Relaxed structures: Pm-3m PrCd(111) on P63mc AlN(0001)B

4 cells of PrCd(111) on 12 of AlN(0001)B, with [1-10] along [10-10]; the film is strained by −1.3% and −1.3% in the plane and +1.3% along its normal. The learned potential PET-MAD placed the film on the substrate, for up to three pairs of terminations. DFT then relaxed up to 6 Å on each side of the interface, with the rest of the substrate held and the rest of the film rigid, and the same atoms of each slab alone.

The interface (108 Al, 24 Cd, 108 N and 24 Pr atoms), relaxed in r2SCAN+rVV10:
264
Lattice="9.3047 5.3721 0 -9.3047 5.3721 0 0 0 48" pbc="T T F"
Al 1.517 0.88 6.566
Al -3.106 3.615 6.565
Al 3.097 3.615 6.565
Al -4.628 6.249 6.565
Al 1.575 6.249 6.565
Al 7.779 6.249 6.565
Al -1.585 6.252 6.566
Al 4.618 6.252 6.566
Al -0.004 8.987 6.565
N -0.005 1.747 6.819
N 3.099 1.79 6.787
N -4.621 4.497 6.82
N -1.597 4.501 6.821
N 1.583 4.497 6.82
N 4.606 4.501 6.821
N 7.786 4.497 6.82
N -3.107 7.119 6.819
N 3.096 7.119 6.819
N -0.003 7.162 6.787
N 6.2 7.162 6.787
N 1.505 9.873 6.821
Al -0.001 1.835 8.676
Al -7.715 4.454 8.676
Al -4.691 4.454 8.675
Al -1.511 4.454 8.676
Al 1.512 4.454 8.675
Al 4.692 4.454 8.676
Al 7.715 4.454 8.675
Al -3.102 7.207 8.676
Al 3.101 7.207 8.676
Al -3.102 1.791 8.798
Al 3.101 1.791 8.798
Al 0 7.163 8.798
N -1.552 0.895 9.289
N 1.55 0.896 9.288
N -6.202 3.58 9.335
N -3.102 3.581 9.289
N 0.001 3.58 9.335
N 3.101 3.581 9.289
N -4.653 6.267 9.289
N -1.551 6.268 9.288
N 1.55 6.267 9.289
N 4.652 6.268 9.288
N -3.101 8.952 9.335
N -0.001 8.953 9.289
Al -1.551 0.895 11.199
Al 1.551 0.895 11.199
Al -6.203 3.581 11.199
Al -3.102 3.581 11.199
Al 0 3.581 11.199
Al 3.102 3.581 11.199
Al 6.203 3.581 11.199
Al -4.652 6.267 11.199
Al -1.551 6.267 11.199
Al 1.551 6.267 11.199
Al 4.652 6.267 11.199
Al 0 8.954 11.199
N -3.102 1.791 11.788
N 0 1.791 11.788
N 3.102 1.791 11.788
N -7.754 4.477 11.788
N -4.652 4.477 11.788
N -1.551 4.477 11.788
N 1.551 4.477 11.788
N 4.652 4.477 11.788
N 7.754 4.477 11.788
N -3.102 7.163 11.788
N 0 7.163 11.788
N 3.102 7.163 11.788
Al -3.102 1.791 13.685
Al 0 1.791 13.685
Al 3.102 1.791 13.685
Al -7.754 4.477 13.685
Al -4.652 4.477 13.685
Al -1.551 4.477 13.685
Al 1.551 4.477 13.685
Al 4.652 4.477 13.685
Al 7.754 4.477 13.685
Al -3.102 7.163 13.685
Al 0 7.163 13.685
Al 3.102 7.163 13.685
N -1.551 0.895 14.274
N 1.551 0.895 14.274
N -6.203 3.581 14.274
N -3.102 3.581 14.274
N 0 3.581 14.274
N 3.102 3.581 14.274
N 6.203 3.581 14.274
N -4.652 6.267 14.274
N -1.551 6.267 14.274
N 1.551 6.267 14.274
N 4.652 6.267 14.274
N 0 8.954 14.274
Al -1.551 0.895 16.171
Al 1.551 0.895 16.171
Al -6.203 3.581 16.171
Al -3.102 3.581 16.171
Al 0 3.581 16.171
Al 3.102 3.581 16.171
Al 6.203 3.581 16.171
Al -4.652 6.267 16.171
Al -1.551 6.267 16.171
Al 1.551 6.267 16.171
Al 4.652 6.267 16.171
Al 0 8.954 16.171
N -3.102 1.791 16.76
N 0 1.791 16.76
N 3.102 1.791 16.76
N -7.754 4.477 16.76
N -4.652 4.477 16.76
N -1.551 4.477 16.76
N 1.551 4.477 16.76
N 4.652 4.477 16.76
N 7.754 4.477 16.76
N -3.102 7.163 16.76
N 0 7.163 16.76
N 3.102 7.163 16.76
Al -3.102 1.791 18.657
Al 0 1.791 18.657
Al 3.102 1.791 18.657
Al -7.754 4.477 18.657
Al -4.652 4.477 18.657
Al -1.551 4.477 18.657
Al 1.551 4.477 18.657
Al 4.652 4.477 18.657
Al 7.754 4.477 18.657
Al -3.102 7.163 18.657
Al 0 7.163 18.657
Al 3.102 7.163 18.657
N -1.551 0.895 19.246
N 1.551 0.895 19.246
N -6.203 3.581 19.246
N -3.102 3.581 19.246
N 0 3.581 19.246
N 3.102 3.581 19.246
N 6.203 3.581 19.246
N -4.652 6.267 19.246
N -1.551 6.267 19.246
N 1.551 6.267 19.246
N 4.652 6.267 19.246
N 0 8.954 19.246
Al -1.551 0.895 21.143
Al 1.551 0.895 21.143
Al -6.203 3.581 21.143
Al -3.102 3.581 21.143
Al 0 3.581 21.143
Al 3.102 3.581 21.143
Al 6.203 3.581 21.143
Al -4.652 6.267 21.143
Al -1.551 6.267 21.143
Al 1.551 6.267 21.143
Al 4.652 6.267 21.143
Al 0 8.954 21.143
N -3.102 1.791 21.731
N 0 1.791 21.731
N 3.102 1.791 21.731
N -7.754 4.477 21.731
N -4.652 4.477 21.731
N -1.551 4.477 21.731
N 1.551 4.477 21.731
N 4.652 4.477 21.731
N 7.754 4.477 21.731
N -3.102 7.163 21.731
N 0 7.163 21.731
N 3.102 7.163 21.731
Al -0.017 1.784 23.618
Al 3.105 1.804 23.633
Al -7.752 4.494 23.618
Al -4.662 4.492 23.616
Al -1.558 4.46 23.617
Al 1.551 4.484 23.64
Al 4.646 4.474 23.641
Al -3.083 7.164 23.617
Al 0.01 7.154 23.634
Al 3.108 7.158 23.64
Al 6.19 7.158 23.635
Al -1.537 9.838 23.618
N 1.541 0.92 24.224
N -6.212 3.595 24.188
N -3.126 3.593 24.222
N -0.007 3.567 24.188
N 3.089 3.576 24.24
N -1.548 6.24 24.224
N 7.737 6.246 24.227
N -4.63 6.283 24.222
N 1.552 6.281 24.241
N 4.663 6.26 24.242
N 0.026 8.949 24.227
N -3.085 8.954 24.187
Al 1.507 0.98 26.113
Al -3.194 3.63 26.106
Al 0.029 3.56 26.064
Al 6.206 3.617 26.062
Al -1.547 6.162 26.11
Al 7.703 6.186 26.118
Al -4.563 6.323 26.106
Al 0.094 8.95 26.117
Al 3.068 8.938 26.063
Al 3.056 3.604 26.165
Al 4.655 6.216 26.169
Al 1.595 6.296 26.165
N -1.542 4.354 26.746
N 4.658 4.411 26.699
N -4.761 4.529 26.748
N 1.493 4.504 26.701
N -3.002 7.23 26.746
N 3.153 7.2 26.704
N -0.118 1.78 26.757
N -3.077 1.862 26.783
N -7.703 4.586 26.755
N -6.153 7.105 26.779
N -0.075 7.149 26.787
N -1.483 9.749 26.759
Al -1.631 2.735 28.07
Al -6.127 5.421 28.065
Al -1.554 7.974 28.067
Pr 4.563 2.958 28.844
Pr 0.293 5.321 28.846
Pr 4.467 7.86 28.847
Pr -9.284 5.38 28.894
Cd -3.085 5.377 29.862
Cd 6.248 5.422 30.315
Cd 1.559 2.636 30.354
Cd 1.488 8.088 30.353
Pr -1.6 2.8 31.235
Pr -6.083 5.367 31.224
Pr -1.628 7.971 31.239
Pr 3.132 5.376 31.443
Cd -9.278 5.376 32.304
Cd 4.624 2.689 32.425
Cd 0.041 5.39 32.405
Cd 4.649 8.048 32.428
Pr 1.523 2.663 33.641
Pr -3.104 5.38 33.618
Pr 6.225 5.373 33.624
Pr 1.527 8.096 33.643
Cd -1.567 2.692 34.648
Cd -6.22 5.379 34.648
Cd 3.085 5.379 34.648
Cd -1.568 8.065 34.648
Pr 4.636 2.693 35.774
Pr -0.017 5.379 35.774
Pr 9.288 5.379 35.774
Pr 4.636 8.065 35.774
Cd 1.538 2.692 36.985
Cd -3.114 5.378 36.985
Cd 6.191 5.378 36.985
Cd 1.538 8.064 36.985
Pr -1.565 2.685 38.032
Pr -6.217 5.371 38.032
Pr 3.087 5.371 38.032
Pr -1.565 8.057 38.032
Cd 4.639 2.68 39.422
Cd -0.013 5.366 39.422
Cd 9.292 5.366 39.422
Cd 4.639 8.052 39.422
Pr 1.539 2.677 40.381
Pr -3.113 5.363 40.381
Pr 6.191 5.363 40.381
Pr 1.539 8.05 40.381
Cd -1.561 2.677 41.222
Cd -6.213 5.363 41.222
Cd 3.092 5.363 41.222
Cd -1.561 8.049 41.222

The strained slab of Pm-3m PrCd(111) alone (24 Cd and 24 Pr atoms), relaxed in r2SCAN+rVV10:
48
Lattice="9.3047 5.3721 0 -9.3047 5.3721 0 0 0 25.6" pbc="T T F"
Pr 4.561 2.687 6.93
Pr -9.292 5.374 6.93
Pr -0.001 5.377 6.921
Pr 4.559 8.063 6.93
Cd -3.126 5.375 7.84
Cd 6.188 5.376 7.789
Cd 1.481 2.7 7.967
Cd 1.481 8.051 7.968
Pr -1.607 2.675 9.061
Pr -6.16 5.375 9.069
Pr 3.173 5.374 9.089
Pr -1.607 8.074 9.064
Cd -9.265 5.375 10.148
Cd 0.037 5.374 10.128
Cd -4.655 2.702 10.198
Cd -4.656 8.048 10.198
Pr 1.543 2.692 11.326
Pr -3.067 5.375 11.302
Pr 6.229 5.375 11.31
Pr 1.543 8.059 11.325
Cd -1.545 2.689 12.363
Cd -6.197 5.375 12.363
Cd 3.108 5.375 12.363
Cd -1.545 8.061 12.363
Pr 0.006 0.003 13.489
Pr -4.646 2.689 13.489
Pr 4.658 2.689 13.489
Pr 0.006 5.375 13.489
Cd 1.561 2.689 14.7
Cd -3.091 5.375 14.7
Cd 6.214 5.375 14.7
Cd 1.561 8.061 14.7
Pr -1.542 2.682 15.747
Pr -6.194 5.368 15.747
Pr 3.11 5.368 15.747
Pr -1.542 8.054 15.747
Cd 0.01 5.363 17.137
Cd -4.643 8.049 17.137
Cd 4.662 8.049 17.137
Cd 0.01 10.735 17.137
Pr 1.562 2.674 18.096
Pr -3.091 5.36 18.096
Pr 6.214 5.36 18.096
Pr 1.562 8.046 18.096
Cd -1.538 2.674 18.937
Cd -6.19 5.36 18.937
Cd 3.115 5.36 18.937
Cd -1.538 8.046 18.937

The interface (108 Al, 24 Cd, 108 N and 24 Pr atoms), relaxed in r2SCAN+rVV10:
264
Lattice="9.3047 5.3721 0 -9.3047 5.3721 0 0 0 50.4" pbc="T T F"
N -3.103 5.369 7.281
N 3.1 5.369 7.281
N -0.001 10.741 7.281
Al -1.364 0.787 8.363
Al 1.361 0.788 8.364
Al -3.104 3.798 8.365
Al 3.099 3.798 8.365
Al -4.465 6.159 8.363
Al -1.74 6.16 8.364
Al 1.738 6.159 8.363
Al 4.463 6.16 8.364
Al -0.002 9.17 8.365
N 3.099 1.789 8.728
N -0.003 7.161 8.728
N 6.2 7.161 8.728
Al -6.206 3.582 8.99
Al -0.003 3.582 8.99
Al 6.2 3.582 8.99
N -0.003 1.818 9.197
N -4.678 4.463 9.198
N -1.531 4.463 9.2
N 1.525 4.463 9.198
N 4.672 4.463 9.2
N 7.728 4.463 9.198
N -3.105 7.19 9.197
N 3.099 7.19 9.197
N 1.571 9.835 9.2
Al -3.104 1.791 10.84
Al 3.1 1.791 10.84
Al -0.002 7.163 10.84
Al -0.001 1.767 11.063
Al -7.776 4.489 11.066
Al -4.632 4.49 11.065
Al -1.573 4.489 11.066
Al 1.572 4.49 11.065
Al 4.63 4.489 11.066
Al 7.775 4.49 11.065
Al -3.103 7.139 11.063
Al 3.1 7.139 11.063
N -1.579 0.911 11.589
N 1.576 0.911 11.589
N -6.204 3.581 11.607
N -3.103 3.551 11.589
N -0.001 3.581 11.607
N 3.1 3.551 11.589
N 6.202 3.581 11.607
N -4.681 6.283 11.589
N -1.526 6.283 11.589
N 1.522 6.283 11.589
N 4.677 6.283 11.589
N -0.001 8.923 11.589
Al -1.551 0.895 13.492
Al 1.551 0.895 13.492
Al -6.203 3.581 13.492
Al -3.102 3.581 13.492
Al 0 3.581 13.492
Al 3.102 3.581 13.492
Al 6.203 3.581 13.492
Al -4.652 6.267 13.492
Al -1.551 6.267 13.492
Al 1.551 6.267 13.492
Al 4.652 6.267 13.492
Al 0 8.954 13.492
N -3.102 1.791 14.08
N 0 1.791 14.08
N 3.102 1.791 14.08
N -7.754 4.477 14.08
N -4.652 4.477 14.08
N -1.551 4.477 14.08
N 1.551 4.477 14.08
N 4.652 4.477 14.08
N 7.754 4.477 14.08
N -3.102 7.163 14.08
N 0 7.163 14.08
N 3.102 7.163 14.08
Al -3.102 1.791 15.978
Al 0 1.791 15.978
Al 3.102 1.791 15.978
Al -7.754 4.477 15.978
Al -4.652 4.477 15.978
Al -1.551 4.477 15.978
Al 1.551 4.477 15.978
Al 4.652 4.477 15.978
Al 7.754 4.477 15.978
Al -3.102 7.163 15.978
Al 0 7.163 15.978
Al 3.102 7.163 15.978
N -1.551 0.895 16.566
N 1.551 0.895 16.566
N -6.203 3.581 16.566
N -3.102 3.581 16.566
N 0 3.581 16.566
N 3.102 3.581 16.566
N 6.203 3.581 16.566
N -4.652 6.267 16.566
N -1.551 6.267 16.566
N 1.551 6.267 16.566
N 4.652 6.267 16.566
N 0 8.954 16.566
Al -1.551 0.895 18.464
Al 1.551 0.895 18.464
Al -6.203 3.581 18.464
Al -3.102 3.581 18.464
Al 0 3.581 18.464
Al 3.102 3.581 18.464
Al 6.203 3.581 18.464
Al -4.652 6.267 18.464
Al -1.551 6.267 18.464
Al 1.551 6.267 18.464
Al 4.652 6.267 18.464
Al 0 8.954 18.464
N -3.102 1.791 19.052
N 0 1.791 19.052
N 3.102 1.791 19.052
N -7.754 4.477 19.052
N -4.652 4.477 19.052
N -1.551 4.477 19.052
N 1.551 4.477 19.052
N 4.652 4.477 19.052
N 7.754 4.477 19.052
N -3.102 7.163 19.052
N 0 7.163 19.052
N 3.102 7.163 19.052
Al -3.102 1.791 20.95
Al 0 1.791 20.95
Al 3.102 1.791 20.95
Al -7.754 4.477 20.95
Al -4.652 4.477 20.95
Al -1.551 4.477 20.95
Al 1.551 4.477 20.95
Al 4.652 4.477 20.95
Al 7.754 4.477 20.95
Al -3.102 7.163 20.95
Al 0 7.163 20.95
Al 3.102 7.163 20.95
N -1.551 0.895 21.538
N 1.551 0.895 21.538
N -6.203 3.581 21.538
N -3.102 3.581 21.538
N 0 3.581 21.538
N 3.102 3.581 21.538
N 6.203 3.581 21.538
N -4.652 6.267 21.538
N -1.551 6.267 21.538
N 1.551 6.267 21.538
N 4.652 6.267 21.538
N 0 8.954 21.538
Al -1.551 0.895 23.436
Al 1.551 0.895 23.436
Al -6.203 3.581 23.436
Al -3.102 3.581 23.436
Al 0 3.581 23.436
Al 3.102 3.581 23.436
Al 6.203 3.581 23.436
Al -4.652 6.267 23.436
Al -1.551 6.267 23.436
Al 1.551 6.267 23.436
Al 4.652 6.267 23.436
Al 0 8.954 23.436
N -3.097 1.794 24.033
N -0.005 1.793 24.033
N 3.105 1.793 24.012
N -4.652 4.473 24.035
N -1.55 4.471 24.033
N 1.548 4.478 24.035
N 4.653 4.473 24.012
N 7.757 4.479 24.034
N -3.106 7.164 24.011
N 0.003 7.165 24.036
N 3.099 7.164 24.037
N 1.551 9.845 24.037
Al -3.097 1.794 25.932
Al -0.005 1.792 25.931
Al 3.102 1.796 25.896
Al -4.655 4.467 25.934
Al -1.55 4.471 25.932
Al 1.544 4.484 25.934
Al 4.656 4.474 25.897
Al -3.107 7.161 25.895
Al 0.003 7.162 25.942
Al 3.101 7.165 25.943
Al -1.54 9.85 25.933
Al 1.55 9.847 25.943
N 1.558 0.909 26.457
N -6.199 3.586 26.549
N -3.104 3.587 26.548
N 0.007 3.58 26.547
N 3.1 3.587 26.488
N -4.657 6.264 26.488
N -1.567 6.267 26.454
N 1.554 6.261 26.549
N 4.662 6.254 26.456
N 7.751 6.261 26.546
N -3.095 8.951 26.487
N -0.006 8.953 26.549
Al 1.59 0.939 28.321
Al 4.672 6.211 28.321
Al -1.609 6.282 28.316
Al 3.13 3.571 28.38
Al -4.66 6.295 28.379
Al -3.125 8.933 28.379
Al -1.57 0.92 28.464
Al -0.016 3.547 28.466
Al -3.067 3.585 28.468
Al 1.568 6.324 28.477
Al 0.043 8.91 28.476
Al 3.049 8.94 28.478
N 0.02 1.744 29.019
N 3.114 1.808 28.993
N -7.769 4.547 28.969
N -1.522 4.519 29.014
N 4.66 4.455 28.985
N -0.053 7.109 28.97
N 3.175 7.143 28.97
N -3.124 7.165 28.989
N 6.158 7.166 29.016
Cd 2.109 4.705 30.976
Cd -5.072 4.828 30.959
Cd -1.63 9.281 30.951
Cd -1.549 2.628 31.103
Pr -8.379 5.698 31.121
Pr -0.745 5.944 31.102
Pr 4.493 7.113 31.121
Pr -4.644 8.053 31.11
Cd 1.555 8.048 32.848
Cd 1.474 2.81 33.048
Cd 6.371 5.388 33.038
Cd -3.161 5.268 33.056
Pr -6.198 5.378 33.939
Pr -1.55 8.061 33.945
Pr 3.118 5.375 33.953
Pr -1.546 2.691 34.117
Cd -4.665 2.704 34.947
Cd 0.025 5.383 34.899
Cd 0.009 10.727 34.883
Cd -4.651 8.051 35.058
Pr 1.549 2.689 36.256
Pr -3.104 5.375 36.256
Pr 6.201 5.375 36.256
Pr 1.549 8.061 36.256
Cd -1.553 2.689 37.382
Cd -6.205 5.375 37.382
Cd 3.099 5.375 37.382
Cd -1.553 8.061 37.382
Pr 0.002 5.368 38.51
Pr -4.65 8.054 38.51
Pr 4.654 8.054 38.51
Pr 0.002 10.74 38.51
Cd 1.556 2.683 39.776
Cd -3.097 5.369 39.776
Cd 6.208 5.369 39.776
Cd 1.556 8.055 39.776
Pr -1.55 2.672 40.867
Pr -6.202 5.358 40.867
Pr 3.103 5.358 40.867
Pr -1.55 8.044 40.867
Cd 0.007 5.356 41.932
Cd -4.646 8.042 41.932
Cd 4.659 8.042 41.932
Cd 0.007 10.728 41.932
Pr 1.559 2.659 43.06
Pr -3.093 5.345 43.06
Pr 6.212 5.345 43.06
Pr 1.559 8.031 43.06

The strained slab of Pm-3m PrCd(111) alone (24 Cd and 24 Pr atoms), relaxed in r2SCAN+rVV10:
48
Lattice="9.3047 5.3721 0 -9.3047 5.3721 0 0 0 25.6" pbc="T T F"
Cd -1.547 2.674 6.799
Cd 3.107 5.349 6.797
Cd -6.203 5.364 6.784
Cd -1.548 8.052 6.779
Pr -0.006 5.369 7.694
Pr -4.648 8.038 7.704
Pr 4.642 8.048 7.689
Pr -0.002 10.728 7.701
Cd 1.548 2.679 8.628
Cd 6.198 5.365 8.636
Cd -3.102 5.35 8.654
Cd 1.55 8.045 8.656
Pr -1.527 2.668 9.937
Pr -6.188 5.367 9.934
Pr 3.12 5.355 9.937
Pr -1.537 8.049 9.934
Cd -4.631 2.676 11
Cd 0.02 5.362 11.004
Cd -4.63 8.045 11.014
Cd 0.022 10.727 11.012
Pr 1.57 2.673 12.12
Pr -3.082 5.359 12.12
Pr 6.223 5.359 12.12
Pr 1.57 8.045 12.12
Cd -1.531 2.673 13.245
Cd -6.184 5.359 13.245
Cd 3.121 5.359 13.245
Cd -1.531 8.045 13.245
Pr 0.024 5.352 14.374
Pr -4.629 8.038 14.374
Pr 4.676 8.038 14.374
Pr 0.024 10.724 14.374
Cd 1.577 2.667 15.639
Cd -3.075 5.353 15.639
Cd 6.23 5.353 15.639
Cd 1.578 8.039 15.639
Pr -1.528 2.656 16.731
Pr -6.18 5.342 16.731
Pr 3.124 5.342 16.731
Pr -1.528 8.028 16.731
Cd 0.028 5.34 17.796
Cd -4.624 8.026 17.796
Cd 4.681 8.026 17.796
Cd 0.028 10.712 17.796
Pr 1.581 2.643 18.924
Pr -3.071 5.329 18.924
Pr 6.233 5.329 18.924
Pr 1.581 8.015 18.924

The interface (108 Al, 24 Cd, 108 N and 24 Pr atoms), relaxed in r2SCAN+rVV10:
264
Lattice="9.3047 5.3721 0 -9.3047 5.3721 0 0 0 50.4" pbc="T T F"
N -3.103 5.369 6.987
N 3.1 5.369 6.987
N -0.001 10.741 6.987
Al -1.364 0.787 8.069
Al 1.361 0.788 8.07
Al -3.104 3.798 8.071
Al 3.099 3.798 8.071
Al -4.465 6.159 8.069
Al -1.74 6.16 8.07
Al 1.738 6.159 8.069
Al 4.463 6.16 8.07
Al -0.002 9.17 8.071
N 3.099 1.789 8.434
N -0.003 7.161 8.434
N 6.2 7.161 8.434
Al -6.206 3.582 8.696
Al -0.003 3.582 8.696
Al 6.2 3.582 8.696
N -0.003 1.818 8.903
N -4.678 4.463 8.905
N -1.531 4.463 8.906
N 1.525 4.463 8.905
N 4.672 4.463 8.906
N 7.728 4.463 8.905
N -3.105 7.19 8.903
N 3.099 7.19 8.903
N 1.571 9.835 8.906
Al -3.104 1.791 10.546
Al 3.1 1.791 10.546
Al -0.002 7.163 10.546
Al -0.001 1.767 10.77
Al -7.776 4.489 10.772
Al -4.632 4.49 10.771
Al -1.573 4.489 10.772
Al 1.572 4.49 10.771
Al 4.63 4.489 10.772
Al 7.775 4.49 10.771
Al -3.103 7.139 10.77
Al 3.1 7.139 10.77
N -1.579 0.911 11.295
N 1.576 0.911 11.295
N -6.204 3.581 11.313
N -3.103 3.551 11.295
N -0.001 3.581 11.313
N 3.1 3.551 11.295
N 6.202 3.581 11.313
N -4.681 6.283 11.295
N -1.526 6.283 11.295
N 1.522 6.283 11.295
N 4.677 6.283 11.295
N -0.001 8.923 11.295
Al -1.551 0.895 13.198
Al 1.551 0.895 13.198
Al -6.203 3.581 13.198
Al -3.102 3.581 13.198
Al 0 3.581 13.198
Al 3.102 3.581 13.198
Al 6.203 3.581 13.198
Al -4.652 6.267 13.198
Al -1.551 6.267 13.198
Al 1.551 6.267 13.198
Al 4.652 6.267 13.198
Al 0 8.954 13.198
N -3.102 1.791 13.787
N 0 1.791 13.787
N 3.102 1.791 13.787
N -7.754 4.477 13.787
N -4.652 4.477 13.787
N -1.551 4.477 13.787
N 1.551 4.477 13.787
N 4.652 4.477 13.787
N 7.754 4.477 13.787
N -3.102 7.163 13.787
N 0 7.163 13.787
N 3.102 7.163 13.787
Al -3.102 1.791 15.684
Al 0 1.791 15.684
Al 3.102 1.791 15.684
Al -7.754 4.477 15.684
Al -4.652 4.477 15.684
Al -1.551 4.477 15.684
Al 1.551 4.477 15.684
Al 4.652 4.477 15.684
Al 7.754 4.477 15.684
Al -3.102 7.163 15.684
Al 0 7.163 15.684
Al 3.102 7.163 15.684
N -1.551 0.895 16.273
N 1.551 0.895 16.273
N -6.203 3.581 16.273
N -3.102 3.581 16.273
N 0 3.581 16.273
N 3.102 3.581 16.273
N 6.203 3.581 16.273
N -4.652 6.267 16.273
N -1.551 6.267 16.273
N 1.551 6.267 16.273
N 4.652 6.267 16.273
N 0 8.954 16.273
Al -1.551 0.895 18.17
Al 1.551 0.895 18.17
Al -6.203 3.581 18.17
Al -3.102 3.581 18.17
Al 0 3.581 18.17
Al 3.102 3.581 18.17
Al 6.203 3.581 18.17
Al -4.652 6.267 18.17
Al -1.551 6.267 18.17
Al 1.551 6.267 18.17
Al 4.652 6.267 18.17
Al 0 8.954 18.17
N -3.102 1.791 18.758
N 0 1.791 18.758
N 3.102 1.791 18.758
N -7.754 4.477 18.758
N -4.652 4.477 18.758
N -1.551 4.477 18.758
N 1.551 4.477 18.758
N 4.652 4.477 18.758
N 7.754 4.477 18.758
N -3.102 7.163 18.758
N 0 7.163 18.758
N 3.102 7.163 18.758
Al -3.102 1.791 20.656
Al 0 1.791 20.656
Al 3.102 1.791 20.656
Al -7.754 4.477 20.656
Al -4.652 4.477 20.656
Al -1.551 4.477 20.656
Al 1.551 4.477 20.656
Al 4.652 4.477 20.656
Al 7.754 4.477 20.656
Al -3.102 7.163 20.656
Al 0 7.163 20.656
Al 3.102 7.163 20.656
N -1.551 0.895 21.244
N 1.551 0.895 21.244
N -6.203 3.581 21.244
N -3.102 3.581 21.244
N 0 3.581 21.244
N 3.102 3.581 21.244
N 6.203 3.581 21.244
N -4.652 6.267 21.244
N -1.551 6.267 21.244
N 1.551 6.267 21.244
N 4.652 6.267 21.244
N 0 8.954 21.244
Al -1.551 0.895 23.142
Al 1.551 0.895 23.142
Al -6.203 3.581 23.142
Al -3.102 3.581 23.142
Al 0 3.581 23.142
Al 3.102 3.581 23.142
Al 6.203 3.581 23.142
Al -4.652 6.267 23.142
Al -1.551 6.267 23.142
Al 1.551 6.267 23.142
Al 4.652 6.267 23.142
Al 0 8.954 23.142
N -3.1 1.79 23.741
N -0.001 1.792 23.741
N 3.102 1.792 23.741
N -7.754 4.476 23.722
N -4.648 4.479 23.737
N -1.552 4.475 23.741
N 1.551 4.472 23.737
N 4.653 4.475 23.74
N 7.75 4.479 23.737
N -3.103 7.162 23.741
N 0.001 7.163 23.721
N 3.101 7.163 23.721
Al 0.007 1.792 25.641
Al 3.097 1.793 25.642
Al -7.753 4.48 25.611
Al -4.642 4.482 25.636
Al -1.555 4.481 25.642
Al 1.552 4.465 25.636
Al 4.658 4.48 25.641
Al 7.745 4.482 25.637
Al -3.1 7.156 25.642
Al -0.003 7.16 25.61
Al 3.106 7.161 25.61
Al 6.203 7.156 25.642
N -1.541 0.897 26.241
N -6.196 3.585 26.18
N -3.104 3.572 26.241
N -0.006 3.588 26.241
N 3.109 3.589 26.24
N -7.753 6.256 26.206
N -4.661 6.269 26.24
N -1.541 6.273 26.206
N 1.552 6.26 26.177
N 4.644 6.272 26.205
N -3.098 8.944 26.241
N -0.006 8.956 26.178
Al -1.496 0.949 28.149
Al -3.08 3.506 28.148
Al -6.192 3.592 28.063
Al -0.076 3.599 28.148
Al 3.178 3.604 28.149
Al -7.751 6.21 28.105
Al -4.709 6.319 28.149
Al -1.501 6.297 28.106
Al 1.556 6.263 28.059
Al 4.603 6.294 28.104
Al -3.118 8.876 28.149
Al -0.01 8.956 28.061
N 0.068 1.82 28.739
N 3.036 1.824 28.737
N -1.608 4.519 28.74
N 4.717 4.518 28.74
N -3.096 7.086 28.741
N 6.196 7.09 28.737
N 0.05 7.187 28.693
N 3.058 7.194 28.693
N 1.548 9.793 28.694
Pr 1.554 8.06 30.603
Pr 1.547 2.423 30.711
Pr -2.867 5.499 30.715
Pr 5.981 5.514 30.709
Cd -6.145 5.323 32.338
Cd -1.532 8.128 32.346
Cd -1.551 2.68 32.376
Cd 3.028 5.349 32.35
Pr 4.65 2.688 33.346
Pr -9.292 5.37 33.358
Pr -0.017 5.385 33.363
Pr 4.639 8.042 33.354
Cd 1.549 8.051 34.207
Cd 1.55 2.699 34.278
Cd -3.122 5.365 34.297
Cd 6.213 5.366 34.285
Pr -1.572 2.682 35.619
Pr -6.232 5.363 35.621
Pr 3.075 5.369 35.625
Pr -1.569 8.058 35.623
Cd 4.62 2.679 36.616
Cd -0.032 5.365 36.616
Cd 9.272 5.365 36.616
Cd 4.62 8.051 36.616
Pr 1.518 2.679 37.742
Pr -3.134 5.365 37.742
Pr 6.171 5.365 37.742
Pr 1.518 8.051 37.742
Cd -1.579 2.678 38.953
Cd -6.231 5.364 38.953
Cd 3.074 5.364 38.953
Cd -1.579 8.05 38.953
Pr 4.623 2.672 40
Pr -0.03 5.358 40
Pr 9.275 5.358 40
Pr 4.623 8.044 40
Cd 1.522 2.666 41.39
Cd -3.13 5.352 41.39
Cd 6.174 5.352 41.39
Cd 1.522 8.038 41.39
Pr -1.578 2.664 42.349
Pr -6.231 5.35 42.349
Pr 3.074 5.35 42.349
Pr -1.578 8.036 42.349
Cd -0.025 5.349 43.19
Cd -4.678 8.035 43.19
Cd 4.627 8.036 43.19
Cd -0.026 10.721 43.19
